Relaxed point defects in OsMg8Tl3F27N6H24 (R-3)

Each is one defect in a periodic cell, named by the atoms that it adds and removes. Nearby atoms may have rearranged, and its site needn't be the most stable one. Unless it was free, the lattice is the bulk crystal's, which may come from another functional.

Os in place of one F atom (F26H24Mg8N6Os2Tl3, charge +1), relaxed in r2SCAN:
69
Lattice="-5.01 2.8925 7.0075 -5.01 -2.8925 -7.0075 0 -5.7851 7.0075" pbc="T T T"
F -5.036 -5.744 -3.451
Tl -4.817 -3.19 -3.149
H -2.505 -2.435 -1.361
H -6.503 -1.003 -1.434
H -5.912 -5.21 -1.152
F -6.603 -2.841 -1.233
F -4.105 -1.483 -1.206
F -4.21 -4.386 -1.085
Os -5.072 -8.6 0.149
Mg -4.98 -2.806 0.052
H -8.609 -2.27 0.248
H -2.942 -0.18 0.275
H -7.504 -3.331 0.883
F -8.167 -0.141 0.947
F -0.757 -1.701 0.972
F -5.966 -4.107 1.14
N -8.393 -2.856 1.065
H -4.418 -0.398 1.059
N -3.466 -0.016 1.137
N -3.226 -5.681 1.212
F -3.341 -2.896 1.203
F -5.805 -1.369 1.157
H -4.114 -6.289 1.335
H -3.438 -4.686 1.323
Os -5.698 -7.538 1.869
H -2.559 -5.983 1.917
H -8.282 -2.27 1.897
H -2.975 -0.476 1.912
Mg -6.919 -5.345 2.261
Mg -1.668 -2.939 2.347
Mg -6.659 0.037 2.314
F -7.385 -7.182 3.37
F -5.147 -5.791 3.417
F -2.482 -1.438 3.431
Tl -4.976 -2.823 3.531
F -7.572 -1.439 3.47
F -5.002 -0.004 3.505
F -2.493 -4.328 3.585
F -7.627 -4.244 3.602
Mg -3.434 -5.79 4.59
Mg -3.267 -0.038 4.611
Mg -8.399 -2.895 4.728
H -7.099 -5.349 4.975
H -6.019 0.091 4.968
H -1.807 -3.522 5.107
F -4.054 1.368 5.716
N -6.625 -5.79 5.764
F -4.247 -4.392 5.817
F -4.116 -1.497 5.805
N -6.637 -0.053 5.775
F -1.71 -5.844 5.898
H -5.715 -5.331 5.897
F -9.212 -4.338 5.893
N -1.727 -2.917 5.932
F -6.736 -2.848 5.855
H -6.812 -1.057 5.881
H -2.581 -2.345 5.999
H -7.193 -5.699 6.615
H -6.185 0.302 6.627
H -1.607 -3.494 6.792
Mg -5.061 -2.901 7.001
H -7.817 -2.935 7.301
F -5.867 -4.309 8.19
F -3.485 -2.813 8.194
F -5.81 -1.445 8.207
H -4.151 -0.631 8.205
H -3.49 -4.793 8.316
F -7.502 -4.319 10.5
Tl -5.056 -2.945 10.528

Os in place of one F atom (F26H24Mg8N6Os2Tl3, charge +3), loosely relaxed in r2SCAN:
69
Lattice="-5.01 2.8925 7.0075 -5.01 -2.8925 -7.0075 0 -5.7851 7.0075" pbc="T T T"
Os -5.149 -2.799 -6.751
F -5.026 -5.644 -3.49
F -7.395 -1.568 -3.48
Tl -4.763 -3.056 -3.279
H -6.569 -0.989 -1.387
H -5.959 -5.062 -1.336
F -4.233 -4.203 -1.349
F -6.551 -2.843 -1.299
H -2.49 -2.419 -1.337
F -4.123 -1.499 -1.302
Mg -4.969 -2.773 -0.018
H -8.533 -2.266 0.273
H -3.083 -0.44 0.313
H -3.654 -6.113 0.363
H -7.463 -3.404 0.829
F -5.798 -4.158 1.011
F -0.706 -1.713 0.988
H -4.598 -0.606 1.036
H -3.288 -4.662 1.139
N -8.318 -2.892 1.063
F -3.29 -2.932 1.132
F -5.941 -1.396 1.142
N -3.645 -0.209 1.132
F -8.285 0.042 1.052
N -3.297 -5.691 1.223
Os -6.145 -7.655 1.891
H -8.154 -2.333 1.906
H -3.902 -5.974 2.001
H -3.212 -0.614 1.974
Mg -1.632 -2.957 2.333
Mg -6.665 0.079 2.355
Mg -6.422 -5.077 2.491
F -2.549 -1.46 3.43
F -7.669 -1.346 3.444
F -2.557 -7.226 3.509
Tl -4.869 -2.696 3.542
F -5.007 0.008 3.531
F -4.964 -5.548 3.605
F -7.67 -4.256 3.592
F -2.404 -4.33 3.575
Mg -3.327 -5.723 4.671
Mg -8.416 -2.849 4.664
Mg -3.296 -0.038 4.709
H -1.782 -3.444 4.955
H -6.028 0.096 4.96
H -7.166 -5.318 5.051
N -6.653 -5.769 5.811
F -6.827 -2.83 5.817
N -1.72 -2.829 5.775
N -6.631 -0.055 5.777
F -4.051 1.441 5.811
H -5.724 -5.338 5.889
F -4.189 -4.336 5.93
H -2.611 -2.32 5.868
F -4.127 -1.51 5.87
H -6.836 -1.055 5.863
F -1.676 -5.894 5.964
F -9.334 -4.282 6.04
H -1.579 -3.375 6.621
H -6.151 0.274 6.619
H -7.178 -5.651 6.681
Mg -5.205 -2.907 6.882
H -3.735 -4.983 8.217
F -5.861 -4.255 8.207
F -5.685 -1.502 8.213
H -4.116 -0.623 8.207
F -2.537 -3.369 8.334
H -7.363 -3.159 8.401
Tl -4.994 -2.946 10.525

Os in place of one F atom (F26H24Mg8N6Os2Tl3, charge -1), loosely relaxed in r2SCAN:
69
Lattice="-5.01 2.8925 7.0075 -5.01 -2.8925 -7.0075 0 -5.7851 7.0075" pbc="T T T"
Tl -4.938 -2.781 -3.521
H -5.984 -4.95 -1.528
H -6.598 -1.033 -1.417
H -2.58 -2.486 -1.284
F -6.612 -2.844 -1.206
F -4.155 -4.321 -1.121
F -4.088 -1.41 -1.117
H -6.004 -6.428 -0.63
Os -5.17 -8.22 0.034
Mg -5.012 -2.838 0.018
H -8.613 -2.249 0.3
H -3.696 -0.587 0.391
H -4.185 -6.383 0.649
H -3.414 -4.827 0.725
H -7.541 -3.405 0.934
N -3.423 -5.771 1.111
F -5.88 -4.228 1.135
N -8.381 -2.852 1.111
F -0.764 -2.095 1.114
F -8.355 0.21 1.105
F -3.402 -2.967 1.199
F -5.974 -1.422 1.154
N -3.654 -0.062 1.263
H -8.21 -2.274 1.938
H -3.77 -0.727 2.019
H -1.513 -0.504 2.025
H -3.639 -5.722 2.105
Mg -1.711 -3.048 2.388
Mg -6.713 0.042 2.355
Mg -6.527 -5.498 2.452
F -7.448 -4.175 3.446
F -7.547 -1.412 3.422
F -2.517 -7.18 3.474
Tl -5.003 -2.794 3.546
F -4.946 -5.653 3.596
F -2.566 -4.334 3.553
F -0.021 -2.92 3.551
F -2.603 -1.56 3.574
F -5.097 -0.017 3.592
F -2.641 1.39 3.558
Mg -8.351 -2.782 4.63
Mg -3.298 -5.763 4.701
Mg -3.335 -0.07 4.725
H -1.972 -3.295 4.981
H -6.057 0.255 5.08
H -7.286 -5.33 5.191
F -1.516 -5.736 5.522
F -8.873 -4.437 5.494
N -6.658 -5.823 5.831
H -5.733 -5.38 5.842
F -6.651 -2.795 5.81
N -1.583 -2.811 5.791
F -4.039 1.377 5.848
F -4.216 -4.383 5.872
F -4.131 -1.489 5.911
H -6.717 -0.998 5.942
N -6.657 0.023 5.874
H -2.345 -2.44 6.356
H -7.091 -5.751 6.755
H -6.252 0.413 6.774
Mg -4.997 -2.92 6.991
H -7.517 -3.319 8.005
F -5.945 -4.34 8.123
F -3.192 -2.993 8.12
H -4.456 -5.221 8.268
F -5.82 -1.688 8.271
H -4.193 -0.543 8.293
Os -1.803 -4.912 8.37
Tl -4.91 -2.932 10.48

Os in place of one F atom (F26H24Mg8N6Os2Tl3, charge -3), loosely relaxed in r2SCAN:
69
Lattice="-5.01 2.8925 7.0075 -5.01 -2.8925 -7.0075 0 -5.7851 7.0075" pbc="T T T"
Tl -4.707 -2.729 -3.659
H -6.218 -4.794 -1.687
H -2.617 -2.706 -1.5
H -6.507 -1.023 -1.346
F -1.917 -0.6 -1.333
F -6.596 -2.736 -1.226
F -4.142 -4.376 -1.058
F -4.241 -1.409 -1.096
Mg -5.002 -2.898 -0.006
H -8.646 -2.354 0.131
H -3.458 -0.538 0.341
F -0.882 -2.168 1.01
H -7.556 -3.266 1.1
N -8.39 -2.675 1.087
H -4.42 -6.367 1.192
N -3.476 -5.87 1.217
F -5.989 -4.165 1.218
F -3.445 -3.079 1.239
F -5.726 -1.476 1.22
F -7.978 -0.041 1.235
N -3.35 -0.002 1.201
H -3.573 -4.853 1.285
H -8.211 -1.814 1.609
H -2.938 -6.241 2.008
H -3.544 -0.652 1.956
Mg -6.77 -5.646 2.34
H -1.413 -0.513 2.27
Mg -6.467 -0.001 2.346
Mg -1.77 -3.053 2.409
F -7.533 -7.199 3.511
Tl -5.067 -2.921 3.537
F -2.722 -1.595 3.457
F -7.343 -1.5 3.494
F -5.069 -5.654 3.599
F -2.592 -4.39 3.59
F -7.531 -4.276 3.568
F -4.956 0.018 3.561
Mg -8.388 -2.762 4.642
Mg -3.247 -0.077 4.641
Mg -3.445 -5.764 4.701
H -6.017 0.138 5.102
H -7.102 -5.322 5.151
H -2.6 -2.776 5.183
N -1.854 -2.508 5.798
N -6.708 -0.144 5.795
F -4.004 1.292 5.763
N -6.642 -5.822 5.911
F -4.23 -4.336 5.899
F -8.645 -4.234 5.915
F -6.618 -2.835 5.86
F -4.317 -1.383 5.862
H -6.703 -1.164 5.859
H -1.036 -3.984 6.018
H -5.74 -5.378 6.095
Os -0.285 -5.33 6.302
H -2.222 -2.068 6.622
H -6.425 0.274 6.726
H -7.24 -5.776 6.758
Mg -4.998 -2.833 7.048
H -8 -3.204 7.358
H -4.091 -5.092 8.203
Os -1.353 -5.095 8.228
F -5.702 -4.341 8.185
F -3.498 -2.552 8.29
F -6.032 -1.736 8.357
H -4.188 -0.259 8.486
F -7.366 -4.238 10.349
Tl -5.025 -2.845 10.458
F -5.012 -0.027 10.502

Os in place of one F atom (F26H24Mg8N6Os2Tl3, charge +2, atomic moments summing to 0.9 μB), loosely relaxed in r2SCAN:
69
Lattice="-5.01 2.8925 7.0075 -5.01 -2.8925 -7.0075 0 -5.7851 7.0075" pbc="T T T"
F -4.988 -5.726 -3.509
Tl -4.871 -2.891 -3.417
H -5.889 -5.012 -1.439
H -2.521 -2.493 -1.373
H -6.581 -0.978 -1.35
F -6.576 -2.805 -1.283
F -4.204 -4.309 -1.194
F -4.085 -1.459 -1.211
Mg -4.958 -2.848 -0.058
Os -5.12 -8.585 0.141
H -3.661 -6.083 0.33
H -8.508 -2.28 0.284
H -3.282 -0.516 0.324
H -7.453 -3.402 0.907
F -0.682 -1.684 0.986
H -3.274 -4.667 1.146
F -5.827 -4.13 1.112
N -8.311 -2.879 1.098
F -6.001 -1.421 1.139
F -8.357 0.098 1.111
N -3.302 -5.697 1.206
F -3.276 -2.941 1.153
H -4.68 -0.787 1.198
N -3.746 -0.304 1.206
H -8.16 -2.303 1.933
H -3.919 -5.978 1.973
H -3.209 -0.666 2.01
Mg -1.603 -2.951 2.34
Mg -6.695 0.071 2.388
Mg -6.453 -5.209 2.516
F -7.555 -1.392 3.445
F -2.496 -1.426 3.412
F -2.407 1.371 3.367
F -2.526 -7.19 3.486
F -5.001 0.013 3.539
F -4.925 -5.581 3.604
F -2.404 -4.307 3.579
F -7.581 -4.239 3.645
Tl -4.887 -2.747 3.585
Mg -3.289 -5.741 4.673
Mg -8.372 -2.77 4.66
Mg -3.269 -0.02 4.669
H -1.77 -3.414 4.972
H -6.021 0.083 4.979
H -7.134 -5.274 5.087
F -1.591 -5.981 5.774
N -6.638 -5.754 5.842
F -6.72 -2.834 5.844
N -1.641 -2.773 5.765
N -6.637 -0.074 5.785
F -4.009 1.423 5.788
H -5.697 -5.351 5.927
F -4.144 -4.368 5.938
H -2.523 -2.272 5.933
F -4.074 -1.497 5.866
H -6.781 -1.083 5.905
F -9.264 -4.281 5.972
H -1.381 -3.301 6.614
H -6.197 0.31 6.626
H -7.16 -5.617 6.711
Mg -5.068 -2.908 6.949
F -5.845 -4.283 8.215
F -5.682 -1.494 8.215
H -4.108 -0.606 8.247
H -3.971 -5.096 8.279
F -2.969 -3.158 8.292
H -7.375 -3.184 8.381
Os -1.455 -4.693 8.462
Tl -4.963 -2.893 10.506

Os in place of one F atom (F26H24Mg8N6Os2Tl3, charge -2, atomic moments summing to 0.9 μB), loosely relaxed in r2SCAN:
69
Lattice="-5.01 2.8925 7.0075 -5.01 -2.8925 -7.0075 0 -5.7851 7.0075" pbc="T T T"
Tl -4.868 -2.779 -3.631
F -5.013 -5.797 -3.471
H -6.034 -4.892 -1.57
H -6.592 -1.057 -1.441
H -2.574 -2.518 -1.301
F -4.142 -4.301 -1.175
F -6.604 -2.859 -1.223
F -4.101 -1.458 -1.146
Mg -4.965 -2.865 -0.005
Os -5.216 -7.994 0.214
H -8.669 -2.258 0.298
H -3.6 -0.659 0.394
H -3.16 -4.942 0.463
H -4.628 -6.61 0.696
H -7.523 -3.343 0.942
F -5.912 -4.18 1.088
N -8.402 -2.852 1.111
F -0.788 -1.937 1.098
F -8.128 -0.031 1.082
N -3.284 -5.614 1.204
F -3.374 -2.878 1.215
F -5.896 -1.496 1.172
N -3.71 -0.085 1.225
H -8.277 -2.256 1.93
H -3.855 -0.718 2.001
H -3.217 -5.136 2.088
H -1.632 -0.343 2.107
Mg -6.357 -5.427 2.443
Mg -1.675 -3.01 2.357
Mg -6.667 -0.014 2.351
F -7.442 -4.235 3.469
F -7.484 -1.473 3.451
F -2.502 -4.296 3.62
Tl -4.978 -2.808 3.551
F -2.6 -1.558 3.564
F -5.088 -0.086 3.594
F -2.753 1.352 3.614
F -4.94 -5.683 3.673
Mg -8.35 -2.802 4.642
Mg -3.286 -5.813 4.689
Mg -3.338 -0.101 4.745
H -2.011 -3.256 4.96
H -6.039 0.266 5.108
H -7.283 -5.364 5.172
F -1.594 -5.981 5.551
F -8.918 -4.418 5.552
N -6.685 -5.858 5.837
F -6.641 -2.814 5.794
N -1.629 -2.75 5.76
H -5.766 -5.404 5.88
F -4.229 -4.399 5.867
F -4.164 -1.52 5.882
H -6.687 -1.015 5.943
N -6.649 0.006 5.882
F -4.09 1.29 5.867
H -2.396 -2.378 6.315
H -1.053 -3.465 6.374
H -7.171 -5.826 6.751
H -6.27 0.427 6.773
Mg -5.034 -2.937 7.003
H -4.548 -5.308 8.107
F -5.886 -4.35 8.148
F -3.307 -2.981 8.051
H -7.542 -3.397 8.172
F -5.703 -1.578 8.261
H -4.165 -0.612 8.289
Os -1.97 -4.784 8.418
F -7.501 -4.35 10.456
Tl -4.945 -2.959 10.569

Os in place of one N atom (F27H24Mg8N5Os2Tl3, charge -1), loosely relaxed in r2SCAN:
69
Lattice="-5.01 2.8925 7.0075 -5.01 -2.8925 -7.0075 0 -5.7851 7.0075" pbc="T T T"
F -5.001 -5.635 -3.635
Tl -5.06 -2.908 -3.588
H -5.935 -5.13 -1.433
H -2.564 -2.498 -1.326
F -4.198 -1.561 -1.258
F -4.221 -4.333 -1.221
H -6.487 -0.951 -1.231
F -6.641 -2.792 -1.113
Os -5.118 -8.357 -0.06
Mg -4.922 -2.984 0.035
H -2.686 -0.252 0.265
H -4.343 -6.201 0.354
H -8.582 -2.178 0.421
H -7.51 -3.368 0.958
H -4.123 -0.684 1.023
F -3.258 -2.948 1.147
F -0.838 -1.362 1.1
N -3.264 -0.126 1.103
F -5.967 -4.25 1.199
N -8.361 -2.837 1.175
H -3.119 -5.583 1.307
F -5.526 -1.528 1.26
F -7.743 -0.357 1.33
Os -3.597 -7.111 1.376
H -2.76 -0.433 1.936
H -8.197 -2.296 2.026
H -4.418 -5.996 2.1
Mg -1.682 -2.923 2.317
Mg -6.787 -5.686 2.361
Mg -6.282 -0.102 2.451
F -7.439 1.382 3.37
F -7.509 -7.198 3.515
F -2.487 -1.39 3.468
F -7.563 -4.301 3.59
F -2.5 -4.328 3.566
Tl -4.958 -2.954 3.555
F -7.364 -1.472 3.589
F -4.894 0.024 3.73
F -5.249 -5.64 3.755
Mg -3.466 -5.82 4.608
Mg -8.339 -2.818 4.684
Mg -3.237 0.091 4.744
H -7.031 -5.339 5.023
H -1.939 -3.424 4.978
H -6.032 0.058 5.113
F -9.564 -4.168 5.431
F -1.908 -6.118 5.695
N -1.78 -2.768 5.749
F -6.607 -2.838 5.84
H -2.596 -2.151 5.834
N -6.651 -5.73 5.89
F -4.164 -4.334 5.88
F -4.1 -1.369 5.894
N -6.671 -0.036 5.906
F -4.052 1.609 5.922
H -5.763 -5.259 6.089
H -6.786 -1.032 6.122
H -1.675 -3.298 6.631
H -7.314 -5.595 6.66
H -6.279 0.466 6.709
Mg -4.98 -2.871 7.052
H -7.2 -3.71 7.849
F -1.45 -4.154 7.941
H -3.515 -4.928 8.199
F -5.779 -1.394 8.186
F -5.424 -4.474 8.274
F -3.434 -2.708 8.262
H -4.134 -0.59 8.317
Tl -5.074 -2.877 10.488

Os in place of one N atom (F27H24Mg8N5Os2Tl3, charge -3), loosely relaxed in r2SCAN:
69
Lattice="-5.01 2.8925 7.0075 -5.01 -2.8925 -7.0075 0 -5.7851 7.0075" pbc="T T T"
Tl -5.194 -2.838 -3.576
H -5.947 -5.093 -1.638
H -2.5 -2.487 -1.458
F -4.149 -4.248 -1.318
F -4.282 -1.523 -1.253
H -6.769 -0.872 -0.972
F -6.71 -2.776 -0.944
Os -5.106 -8.44 -0.029
Mg -4.909 -3.006 -0.027
H -2.707 -0.147 0.126
H -2.791 -5.077 0.337
H -8.666 -2.325 0.419
H -7.508 -3.389 1.001
N -3.208 -0.116 1.031
F -3.227 -2.942 1.061
F -0.875 -1.501 1.061
H -3.933 -0.84 1.054
F -5.935 -4.3 1.153
N -8.371 -2.886 1.229
H -4.644 -6.393 1.261
F -5.389 -1.59 1.255
F -7.58 -0.501 1.301
Os -3.591 -7.415 1.799
H -2.554 -0.281 1.792
H -8.177 -2.24 1.995
Mg -6.787 -5.734 2.32
Mg -1.673 -2.958 2.28
Mg -6.127 -0.198 2.394
H -3.697 -5.956 2.466
F -2.623 -1.563 3.42
F -7.028 1.175 3.369
F -7.631 -4.278 3.504
F -2.481 -4.306 3.542
Tl -4.93 -3.004 3.537
F -7.256 -1.545 3.567
F -4.769 -0.074 3.69
F -5.474 -5.553 3.814
Mg -3.654 -5.839 4.512
Mg -8.299 -2.801 4.651
Mg -3.131 0.007 4.71
H -1.953 -3.452 4.939
H -6.812 -5.3 5.058
H -5.959 0.023 5.072
F -2.067 -6.072 5.57
F -9.332 -3.979 5.75
F -6.496 -2.885 5.73
N -1.721 -2.776 5.679
F -4.145 -4.301 5.824
N -6.63 -0.023 5.843
H -2.558 -2.208 5.854
F -4.055 -1.425 5.885
N -6.914 -5.643 6.014
F -4.092 1.396 5.971
H -6.778 -1.001 6.105
H -7.862 -5.437 6.433
H -1.486 -3.292 6.544
H -6.218 -5.202 6.621
H -6.269 0.506 6.65
Mg -4.973 -2.887 7.037
F -1.474 -4.178 7.83
H -7.919 -2.809 7.779
H -3.64 -4.982 8.142
F -5.485 -4.49 8.144
F -3.436 -2.753 8.239
F -5.726 -1.404 8.163
H -4.094 -0.66 8.483
F -5.008 0.023 10.417
F -2.626 -4.257 10.511
Tl -5.076 -2.83 10.788

Os in place of one N atom (F27H24Mg8N5Os2Tl3, charge -2, atomic moments summing to 0.9 μB), loosely relaxed in r2SCAN:
69
Lattice="-5.01 2.8925 7.0075 -5.01 -2.8925 -7.0075 0 -5.7851 7.0075" pbc="T T T"
Tl -5.072 -2.892 -3.667
F -5.029 -5.631 -3.642
H -5.872 -5.227 -1.366
H -2.608 -2.492 -1.377
H -6.526 -0.87 -1.289
F -4.235 -4.351 -1.242
F -4.204 -1.553 -1.248
F -6.647 -2.796 -1.081
Mg -4.952 -3.019 0.014
H -3.794 -6.215 0.078
H -2.673 -0.174 0.188
Os -5.09 -8.415 0.322
H -8.554 -2.146 0.424
H -7.526 -3.369 0.98
H -3.946 -0.936 0.993
N -3.253 -0.186 1.04
F -3.309 -3.019 1.145
F -1.006 -1.585 1.065
F -6.009 -4.273 1.168
N -8.345 -2.791 1.2
F -7.537 -0.234 1.177
F -5.487 -1.599 1.307
Os -3.494 -6.968 1.405
H -4.73 -6.033 1.576
H -3.374 -5.423 1.817
H -2.677 -0.34 1.864
H -8.131 -2.239 2.033
Mg -1.721 -2.958 2.323
Mg -6.833 -5.682 2.386
Mg -6.227 -0.132 2.453
F -7.469 1.256 3.409
F -7.53 -4.242 3.52
F -7.388 -1.471 3.519
F -2.512 -1.401 3.493
F -7.566 -7.178 3.587
F -2.509 -4.275 3.606
Tl -4.949 -2.97 3.567
F -5.26 -5.669 3.706
F -4.89 0 3.78
Mg -3.494 -5.843 4.541
Mg -8.364 -2.814 4.632
Mg -3.231 0.064 4.793
H -7.121 -5.276 4.982
H -1.906 -3.5 5.044
H -6.052 0.105 5.112
F -9.417 -4.25 5.344
F -1.932 -5.979 5.607
N -6.671 -5.648 5.819
N -1.723 -2.858 5.824
F -6.59 -2.795 5.772
H -5.762 -5.186 5.93
F -4.218 -4.328 5.864
H -2.529 -2.23 5.932
F -4.066 -1.407 5.913
N -6.72 -0.032 5.872
H -6.83 -1.04 6.034
F -4.043 1.57 6.059
H -7.257 -5.49 6.648
H -1.609 -3.404 6.691
H -6.365 0.43 6.722
Mg -5.02 -2.869 7.091
H -3.775 -5.094 8.136
F -1.528 -4.215 8.104
H -7.132 -3.281 8.085
F -5.749 -1.37 8.191
F -5.352 -4.516 8.293
F -3.45 -2.681 8.265
H -4.144 -0.506 8.371
Tl -5.112 -2.886 10.585

H in place of one N atom (F27H25Mg8N5OsTl3, charge +2), loosely relaxed in r2SCAN:
69
Lattice="-5.01 2.8925 7.0075 -5.01 -2.8925 -7.0075 0 -5.7851 7.0075" pbc="T T T"
Os -5.009 -2.888 -6.909
Tl -5.044 -2.926 -3.638
H -2.608 -2.512 -1.391
H -6.571 -1.028 -1.409
H -5.851 -5.216 -1.347
F -6.687 -2.85 -1.284
F -4.239 -4.322 -1.203
F -4.168 -1.502 -1.221
Mg -5.148 -2.9 -0.118
H -3.721 -6.332 0.217
H -8.559 -2.367 0.317
H -2.786 -0.111 0.352
H -7.494 -3.453 1.043
H -4.289 -0.477 1.03
F -5.974 -7.109 1.15
H -3.294 -4.419 1.073
F -5.979 -4.287 1.131
F -3.312 -3.425 1.123
F -0.928 -1.636 1.067
F -5.743 -1.393 1.147
H -3.332 -5.787 1.198
N -8.36 -2.913 1.168
F -8.178 -0.018 1.161
N -3.381 -0.016 1.185
H -8.23 -2.288 1.967
H -2.924 -0.463 1.99
H -4.132 -5.834 2.248
Mg -6.881 -5.728 2.251
Mg -1.515 -2.995 2.447
Mg -6.677 -0.047 2.436
F -4.709 -5.777 3.076
F -2.493 -1.481 3.377
F -7.49 -7.183 3.484
Tl -5.009 -2.831 3.521
F -7.502 -1.459 3.466
F -5.005 0.062 3.497
F -7.497 -4.36 3.612
F -2.446 -4.354 3.598
F -9.944 -2.934 3.596
Mg -3.299 0.002 4.602
Mg -3.271 -5.822 4.728
Mg -8.284 -2.769 4.662
H -7.113 -5.33 5.034
H -1.895 -3.477 5.033
H -6.062 0.186 5.018
N -6.666 -5.816 5.822
F -4.304 -4.41 5.819
N -1.689 -2.873 5.837
F -6.662 -2.774 5.833
F -4.088 -1.446 5.764
N -6.686 -0.005 5.806
H -6.747 -1.022 5.934
F -4.085 1.343 5.942
F -1.792 -5.804 5.989
H -5.742 -5.387 5.977
H -2.488 -2.242 5.969
F -8.997 -3.989 6.359
H -7.247 -5.748 6.667
H -1.543 -3.448 6.675
H -6.306 0.432 6.657
Mg -4.975 -2.77 6.901
F -6.24 -4.061 8.186
F -3.492 -2.976 8.178
F -5.779 -1.467 8.219
H -7.081 -3.54 8.269
H -4.14 -0.651 8.348
H -3.502 -4.799 8.375
F -7.483 -4.326 10.519
Tl -4.975 -2.889 10.809

H in place of one Mg atom (F27H25Mg7N6OsTl3, charge -1), loosely relaxed in r2SCAN:
69
Lattice="-5.01 2.8925 7.0075 -5.01 -2.8925 -7.0075 0 -5.7851 7.0075" pbc="T T T"
Tl -5.039 -2.646 -3.772
F -5.037 -5.711 -3.468
H -6.591 -0.939 -1.51
F -6.606 -2.765 -1.379
H -2.545 -2.503 -1.369
H -5.867 -5.096 -1.21
F -4.202 -4.22 -1.235
F -4.083 -1.455 -1.229
Mg -4.98 -2.787 -0.105
Os -9.943 -0.036 -0.045
H -2.735 -0.375 0.317
H -3.813 -6.164 0.405
H -8.411 -2.466 0.372
F -5.904 -7.237 1.006
H -3.322 -4.689 1.046
F -5.82 -4.079 1.011
H -4.267 -0.544 1.012
F -3.259 -2.934 1.132
F -0.792 -1.639 1.063
F -5.748 -1.322 1.086
N -3.327 -0.135 1.116
F -8.144 0.023 1.055
N -3.441 -5.692 1.24
H -7.358 -3.555 1.153
N -8.231 -2.988 1.238
H -4.105 -5.79 2.03
H -8.104 -2.329 2.014
H -2.917 -0.496 1.982
Mg -6.601 0.054 2.329
Mg -1.634 -2.925 2.365
Tl -5.191 -3.161 3.36
F -7.522 -1.367 3.43
F -2.483 -1.413 3.42
F -4.834 -5.761 3.553
F -2.424 -4.284 3.619
F -5.002 -0.018 3.556
F -7.625 -4.169 3.696
Mg -3.298 -5.767 4.681
Mg -8.383 -2.714 4.686
Mg -3.33 -0.128 4.652
H -7.056 -5.221 4.849
H -6.036 0.126 4.982
H -1.783 -3.445 5.171
N -6.661 -5.717 5.675
N -6.632 -0.02 5.805
F -1.779 -5.837 5.907
H -5.726 -5.334 5.862
F -4.213 -4.37 5.924
F -6.697 -2.735 5.906
F -4.061 -1.531 5.937
F -3.988 1.232 5.902
F -9.152 -4.098 5.961
N -1.646 -2.831 5.979
H -6.717 -1.036 5.961
H -2.505 -2.283 6.101
H -7.253 -5.58 6.502
H -6.214 0.424 6.633
H -1.436 -3.381 6.84
Mg -5.052 -2.916 7.051
H -3.401 -4.901 8.144
F -5.882 -4.276 8.207
F -5.738 -1.472 8.268
F -3.396 -3.149 8.431
H -4.033 -0.685 8.443
H -7.549 -3.219 8.487
H -2.948 -3.684 9.4
F -2.685 -4.304 10.319
F -7.441 -4.309 10.506
Tl -4.988 -2.764 10.801

H in place of one Os atom (F27H25Mg8N6Tl3, charge -1), loosely relaxed in r2SCAN:
69
Lattice="-5.01 2.8925 7.0075 -5.01 -2.8925 -7.0075 0 -5.7851 7.0075" pbc="T T T"
Tl -4.854 -2.902 -3.501
F -7.466 -1.467 -3.539
H -2.519 -2.349 -1.336
H -6.689 -0.998 -1.283
H -5.762 -5.32 -1.242
F -4.196 -4.302 -1.198
F -6.602 -2.903 -1.207
F -4.204 -1.489 -1.216
Mg -4.996 -2.91 -0.007
H -3.718 -6.376 0.225
H -8.619 -2.265 0.194
H -2.852 -0.056 0.226
H -3.27 -4.886 0.918
H -7.541 -3.349 0.948
H -4.33 -0.444 0.961
F -5.939 -7.582 1.143
N -3.348 -5.897 1.075
F -5.922 -4.372 1.13
F -3.312 -2.992 1.128
N -8.373 -2.765 1.079
N -3.42 0.013 1.095
H -0.89 0.02 1.084
F -5.735 -1.432 1.169
F -0.948 -1.255 1.2
F -8.125 0.015 1.282
H -8.184 -2.067 1.801
H -3.961 -6.055 1.878
H -2.946 -0.451 1.873
Mg -1.657 -2.894 2.319
Mg -6.772 -5.744 2.384
Mg -6.576 0.077 2.39
F -5.021 -5.817 3.372
F -9.999 -2.81 3.445
F -2.495 -1.443 3.415
F -2.492 -7.19 3.531
F -7.483 -4.298 3.53
F -2.522 -4.281 3.519
Tl -5.006 -2.877 3.516
F -7.437 -1.404 3.5
F -4.973 -0.024 3.542
Mg -3.448 -5.769 4.628
Mg -8.289 -2.781 4.629
Mg -3.236 -0.071 4.635
H -1.817 -3.458 4.963
H -5.99 0.228 5.069
H -7.362 -5.332 5.226
F -1.956 -5.746 5.823
F -4.377 -4.383 5.813
F -9.067 -4.113 5.759
F -4.006 -1.559 5.837
F -4.045 1.238 5.77
N -1.589 -3.014 5.86
F -6.636 -2.686 5.864
N -6.607 0.151 5.884
N -6.838 -5.799 5.967
H -5.934 -5.324 6.079
H -6.69 -0.842 6.134
H -2.393 -2.449 6.154
H -1.396 -3.768 6.527
H -6.198 0.705 6.646
H -7.407 -5.758 6.846
Mg -4.995 -2.849 7.033
F -5.822 -4.227 8.241
F -3.323 -2.953 8.179
F -5.747 -1.345 8.177
H -3.552 -4.781 8.328
H -7.432 -3.398 8.286
H -4.152 -0.466 8.361
Tl -5.027 -2.87 10.999
